Relaxed structures from a DFT study of these cases:
- the reaction Hf(Me2amd)2* + H(Me2amd)(g) → Hf(Me2amd)3* + H* (on O) (Me2amd = N,N'-dimethylacetamidinate) at a top Hf atom (originally bonded to 5 O) on bare amorphous HfO2
- a top Hf atom (originally bonded to 5 O) carrying 2 Me2amd (the surface has 2 H on its O atoms; Me2amd = N,N'-dimethylacetamidinate) on bare amorphous HfO2
- a top Hf atom (originally bonded to 5 O) carrying 3 Me2amd (the surface has 3 H on its O atoms; Me2amd = N,N'-dimethylacetamidinate) on bare amorphous HfO2

They can include metastable forms and reference structures, such as a clean host or a free molecule. Learned potentials proposed many of the starting structures, and made any amorphous part.

A slab (C12H36Hf28N6O59), relaxed in r2SCAN+rVV10 with the first 49 atoms held:
141
Lattice="11.0452 0 0 -0.3012 10.8186 0 0 0 30" pbc="T T F"
H 3.936 6.808 6
O 4.147 7.473 6.655
H 0.503 1.544 7.021
H 2.618 3.776 7.005
O 1.034 0.885 7.479
O 1.971 3.436 7.627
H 6.892 8.544 7.691
O 1.544 9.102 7.87
O 9.528 8.735 8.066
Hf 3.057 7.979 8.209
H 4.377 10.627 8.22
O 2.018 6.307 8.3
O 4.565 9.685 8.312
O 6.901 8.257 8.61
Hf -0.088 9.996 8.559
O 10.165 4.413 8.75
Hf 2.333 1.742 8.914
O 4.261 1.958 8.916
Hf 1.026 4.792 8.981
H 6.879 6.044 8.958
O 9.872 0.572 9.287
O 6.962 5.309 9.578
O 7.571 2.533 9.751
Hf 8.725 8.243 9.782
O 1.72 0.124 9.932
Hf 5.617 9.168 10.042
O 1.548 3.061 10.13
Hf 8.717 4.309 10.109
O 3.958 7.954 10.117
Hf 5.618 2.347 10.356
O 9.403 6.454 10.389
O 10.53 9.066 10.431
O 5.564 0.263 10.567
Hf 8.797 1.012 10.78
O 7.66 9.826 10.836
O 0.983 5.385 10.872
O 5.046 4.194 10.951
O 6.887 7.56 10.973
O 9.74 2.813 11.216
Hf 6.206 5.764 11.69
O 1.466 8.172 11.661
Hf 0.733 10.249 11.7
Hf -0.152 6.857 11.828
Hf 0.517 3.438 11.92
O 7.726 4.499 11.956
O 4.279 2.079 12.061
O 6.846 1.814 12.203
Hf 3.387 7.977 12.179
O 5.192 9.052 12.168
O 9.977 0.176 12.254
O 1.054 1.47 12.397
O 4.157 6.135 12.352
O 10.359 5.04 12.628
O 2.849 10.181 12.61
Hf 5.14 0.298 12.676
Hf 3.99 3.976 12.731
Hf 7.362 8.695 12.739
O 9.364 8.13 12.769
O 2.025 4.136 13.14
O 6.763 6.871 13.421
Hf 7.468 3.125 13.64
O 6.656 10.421 13.58
O 5.767 4.436 13.654
O 0.492 9.888 13.71
O 0.344 6.943 13.877
Hf 10.727 0.996 13.982
O 10.958 3.064 14.074
O 3.247 8.253 14.294
O 8.749 1.632 14.356
O 4.456 0.411 14.599
O 3.766 3.134 14.634
O 8.536 4.696 14.647
Hf 10.568 5.218 14.643
Hf 10.246 8.502 14.716
Hf 2.331 10.151 14.784
Hf 1.819 3.115 14.938
H 3.348 7.477 14.879
O 7.978 8.627 14.92
O 1.513 1.135 15.162
O 6.325 2.497 15.241
Hf 7.668 6.455 15.165
Hf 7.706 10.746 15.222
O 9.7 10.44 15.41
O 9.632 6.775 15.739
Hf 5.122 4.247 15.802
O 3.674 5.674 15.795
O 0.976 4.594 15.92
H 2.714 5.558 15.885
O 0.971 8.867 15.881
Hf 5.079 1.148 16.425
O 6.448 5.662 16.401
O 6.803 0.189 16.705
O 3.155 10.518 16.748
H 0.964 8.932 16.859
O 4.582 2.929 17.171
H 1.077 1.803 17.634
H 5.483 7.444 17.857
H 6.89 8.499 17.892
H 3.616 6.023 18.148
H 9.916 8.905 18.102
H 0.687 5.904 18.177
H 2.2 2.925 18.415
H 10.52 10.525 18.437
C 6.008 8.182 18.459
C 1.493 2.103 18.6
N 0.934 9.069 18.598
N 5.142 9.315 18.71
C 10.601 9.481 18.739
Hf 3.006 9.944 18.651
H 10.43 6.921 18.807
C 1.34 7.812 18.844
N 5.042 0.669 18.885
C 0.423 6.634 18.949
N 2.657 7.735 18.92
C 3.321 6.462 19.107
C 5.616 10.475 19.096
H 7.762 0.703 19.234
N 2.138 0.961 19.194
H 0.667 2.491 19.206
H 6.349 7.689 19.377
H 4.367 2.538 19.492
H 6.107 2.369 19.588
H 2.685 5.741 19.628
C 5.161 1.841 19.744
H 4.22 6.605 19.705
H 7.575 9.799 19.651
C 6.955 10.689 19.723
H 10.249 9.397 19.776
H 0.527 6.143 19.919
C 2.296 0.8 20.493
H 7.131 0.127 20.779
H 5.081 1.567 20.803
N 2.66 10.496 20.788
H 1.998 2.798 21.192
C 1.796 1.776 21.516
H 0.713 1.681 21.634
H 3.436 9.124 22.123
C 2.97 10.11 22.139
H 2.26 1.614 22.486
H 3.677 10.795 22.629
H 2.082 10.04 22.779
